Relaxed structures: Pm-3m YPt3(100) on I4/mmm Ba3In2O6(001)

1 cell of YPt3(100) on 1 of Ba3In2O6(001), with [001] along [010]; the film is strained by +2.6% and +2.6% in the plane and −2.6% along its normal. The learned potential PET-MAD placed the film on the substrate, for up to three pairs of terminations. DFT then relaxed up to 6 Å on each side of the interface, with the rest of the substrate held and the rest of the film rigid, and the same atoms of each slab alone.

The interface (9 Ba, 6 In, 18 O, 9 Pt and 3 Y atoms), relaxed in r2SCAN+rVV10:
45
Lattice="4.1927 0 0 0 4.1927 0 0 0 56" pbc="T T F"
O 2.092 2.101 6.824
Ba 0.002 4.19 7.145
In 2.096 2.098 8.883
O 2.096 0.001 9.284
O 4.192 2.096 9.281
Ba 4.192 4.191 11.092
O 2.096 0 12.906
O 0 2.096 12.906
In 2.096 2.096 13.3
Ba 0 0 15.044
O 2.096 2.096 15.382
O 0 0 17.59
Ba 2.096 2.096 17.928
In 0 0 19.672
O 2.096 0 20.066
O 0 2.096 20.066
Ba 2.096 2.096 21.872
O 2.096 0 23.678
O 0 2.096 23.678
In 0 0 24.072
Ba 2.096 2.096 25.816
O 0 0 26.154
O 2.096 2.096 28.362
Ba 0 0 28.7
In 2.096 2.096 30.444
O 2.096 0 30.838
O 0 2.096 30.838
Ba 4.192 0 32.593
O 2.094 0.001 34.5
O 4.191 2.097 34.5
In 2.094 2.097 34.783
Ba 4.19 0.002 36.468
O 2.093 2.094 36.923
Y 2.092 2.095 39.078
Pt 4.188 4.192 39.581
Pt 4.188 2.095 41.277
Pt 2.092 4.192 41.277
Y 2.092 2.096 43.265
Pt 4.188 4.191 43.265
Pt 2.091 0.001 45.237
Pt 4.188 2.093 45.237
Y 2.094 2.097 47.241
Pt 4.187 4.192 47.217
Pt 2.089 0.003 49.119
Pt 4.189 2.094 49.119

The strained slab of Pm-3m YPt3(100) alone (9 Pt and 3 Y atoms), relaxed in r2SCAN+rVV10:
12
Lattice="4.1927 0 0 0 4.1927 0 0 0 23.04" pbc="T T F"
Y 2.088 2.095 6.62
Pt 4.185 4.192 6.851
Pt 4.185 2.096 8.643
Pt 2.088 4.192 8.643
Y 2.089 2.096 10.65
Pt 4.185 4.191 10.628
Pt 2.088 0.001 12.615
Pt 4.185 2.093 12.614
Y 2.091 2.097 14.618
Pt 4.184 4.192 14.594
Pt 2.087 0.003 16.496
Pt 4.187 2.094 16.496

The interface (9 Ba, 6 In, 18 O, 9 Pt and 3 Y atoms), relaxed in r2SCAN+rVV10:
45
Lattice="4.1927 0 0 0 4.1927 0 0 0 56" pbc="T T F"
O 2.092 2.101 6.762
Ba 0.002 4.19 7.083
In 2.096 2.098 8.821
O 2.096 0.001 9.222
O 4.192 2.096 9.219
Ba 4.192 4.191 11.03
O 2.096 0 12.844
O 0 2.096 12.844
In 2.096 2.096 13.238
Ba 0 0 14.982
O 2.096 2.096 15.32
O 0 0 17.528
Ba 2.096 2.096 17.866
In 0 0 19.61
O 2.096 0 20.004
O 0 2.096 20.004
Ba 2.096 2.096 21.81
O 2.096 0 23.616
O 0 2.096 23.616
In 0 0 24.01
Ba 2.096 2.096 25.755
O 0 0 26.092
O 2.096 2.096 28.3
Ba 0 0 28.638
In 2.096 2.096 30.383
O 2.096 0 30.777
O 0 2.096 30.777
Ba 0 4.183 32.574
O 0.001 2.084 34.395
O 2.097 4.166 34.377
In 2.097 2.077 34.78
Ba 4.192 0.033 36.487
O 2.1 1.89 36.855
Pt 2.108 2.068 39.072
Pt 0.014 3.961 39.354
Y 0.013 1.824 41.118
Pt 2.111 3.88 41.165
Pt 2.11 1.807 43.107
Pt 0.014 3.916 43.115
Y 0.013 1.823 45.094
Pt 2.111 3.921 45.076
Pt 2.11 1.825 47.108
Pt 0.016 3.921 47.107
Pt 2.11 3.92 48.917
Y 0.012 1.825 49.195

The strained slab of Pm-3m YPt3(100) alone (9 Pt and 3 Y atoms), relaxed in r2SCAN+rVV10:
12
Lattice="4.1927 0 0 0 4.1927 0 0 0 23.04" pbc="T T F"
Pt 2.114 1.742 6.577
Pt 0.018 3.839 6.577
Y 0.018 1.743 8.405
Pt 2.114 3.839 8.464
Pt 2.114 1.743 10.414
Pt 0.018 3.839 10.414
Y 0.017 1.742 12.395
Pt 2.116 3.84 12.377
Pt 2.114 1.744 14.409
Pt 0.02 3.84 14.408
Pt 2.114 3.839 16.218
Y 0.017 1.744 16.497
